Relaxed structures: FrInO2

In FrInO2, every In atom was replaced by Al, Sc or Ga. Each began in the structure of FrInO2, and the atoms and the lattice relaxed within its symmetry.

FrInO2 (I-42d), relaxed in PBEsol (our DFT code):
{"group": "I-42d", "cell": {"a": 6.358, "c": 8.424}, "sites": [["Fr", "4a", 0, 0, 0], ["In", "4b", 0, 0, 0.5], ["O", "8d", 0.1243, 0.25, 0.625]]}

FrInO2 (I-42d), relaxed in AM05 (VASP):
{"group": "I-42d", "cell": {"a": 6.368, "c": 8.604}, "sites": [["Fr", "4a", 0, 0, 0], ["In", "4b", 0, 0, 0.5], ["O", "8d", 0.1205, 0.25, 0.625]]}

FrInO2 (I-42d), relaxed in r2SCAN0 (our DFT code):
{"group": "I-42d", "cell": {"a": 6.337, "c": 8.589}, "sites": [["Fr", "4a", 0, 0, 0], ["In", "4b", 0, 0, 0.5], ["O", "8d", 0.1122, 0.25, 0.625]]}

FrAlO2 (Fd-3m), relaxed in AM05 (VASP):
{"group": "Fd-3m", "origin": 2, "cell": {"a": 8.202}, "sites": [["Al", "8b", 0.125, 0.125, 0.625], ["Fr", "8a", 0.125, 0.125, 0.125], ["O", "16d", 0, 0, 0.5]]}

FrAlO2 (Fd-3m), relaxed in r2SCAN (our DFT code):
{"group": "Fd-3m", "origin": 2, "cell": {"a": 8.198}, "sites": [["Al", "8b", 0.125, 0.125, 0.625], ["Fr", "8a", 0.125, 0.125, 0.125], ["O", "16d", 0, 0, 0.5]]}

FrAlO2 (Fd-3m), relaxed in r2SCAN0 (our DFT code):
{"group": "Fd-3m", "origin": 2, "cell": {"a": 8.151}, "sites": [["Al", "8b", 0.125, 0.125, 0.625], ["Fr", "8a", 0.125, 0.125, 0.125], ["O", "16d", 0, 0, 0.5]]}

FrAlO2 (Fd-3m), relaxed in HSE06 (our DFT code):
{"group": "Fd-3m", "origin": 2, "cell": {"a": 8.191}, "sites": [["Al", "8b", 0.125, 0.125, 0.625], ["Fr", "8a", 0.125, 0.125, 0.125], ["O", "16d", 0, 0, 0.5]]}

FrScO2 (I-42d), relaxed in AM05 (VASP):
{"group": "I-42d", "cell": {"a": 6.197, "c": 8.884}, "sites": [["Fr", "4a", 0, 0, 0], ["O", "8d", 0.0873, 0.25, 0.625], ["Sc", "4b", 0, 0, 0.5]]}

FrScO2 (I-42d), relaxed in r2SCAN (our DFT code):
{"group": "I-42d", "cell": {"a": 6.232, "c": 8.861}, "sites": [["Fr", "4a", 0, 0, 0], ["O", "8d", 0.084, 0.25, 0.625], ["Sc", "4b", 0, 0, 0.5]]}

FrScO2 (I-42d), relaxed in r2SCAN0 (our DFT code):
{"group": "I-42d", "cell": {"a": 6.206, "c": 8.829}, "sites": [["Fr", "4a", 0, 0, 0], ["O", "8d", 0.0836, 0.25, 0.625], ["Sc", "4b", 0, 0, 0.5]]}

FrScO2 (I-42d), relaxed in HSE06 (our DFT code):
{"group": "I-42d", "cell": {"a": 6.219, "c": 8.908}, "sites": [["Fr", "4a", 0, 0, 0], ["O", "8d", 0.0822, 0.25, 0.625], ["Sc", "4b", 0, 0, 0.5]]}

FrGaO2 (I-42d), relaxed in AM05 (VASP):
{"group": "I-42d", "cell": {"a": 5.959, "c": 8.272}, "sites": [["Fr", "4a", 0, 0, 0], ["Ga", "4b", 0, 0, 0.5], ["O", "8d", 0.0667, 0.25, 0.625]]}

FrGaO2 (I-42d), relaxed in r2SCAN0 (our DFT code):
{"group": "I-42d", "cell": {"a": 5.929, "c": 8.305}, "sites": [["Fr", "4a", 0, 0, 0], ["Ga", "4b", 0, 0, 0.5], ["O", "8d", 0.0502, 0.25, 0.625]]}

FrGaO2 (I-42d), relaxed in HSE06 (our DFT code):
{"group": "I-42d", "cell": {"a": 5.961, "c": 8.344}, "sites": [["Fr", "4a", 0, 0, 0], ["Ga", "4b", 0, 0, 0.5], ["O", "8d", 0.0577, 0.25, 0.625]]}

FrGaO2 (I-42d), held on the lattice of FrInO2, relaxed in PBEsol (our DFT code):
{"group": "I-42d", "cell": {"a": 6.358, "c": 8.425}, "sites": [["Fr", "4a", 0, 0, 0], ["Ga", "4b", 0, 0, 0.5], ["O", "8d", 0.0225, 0.25, 0.625]]}
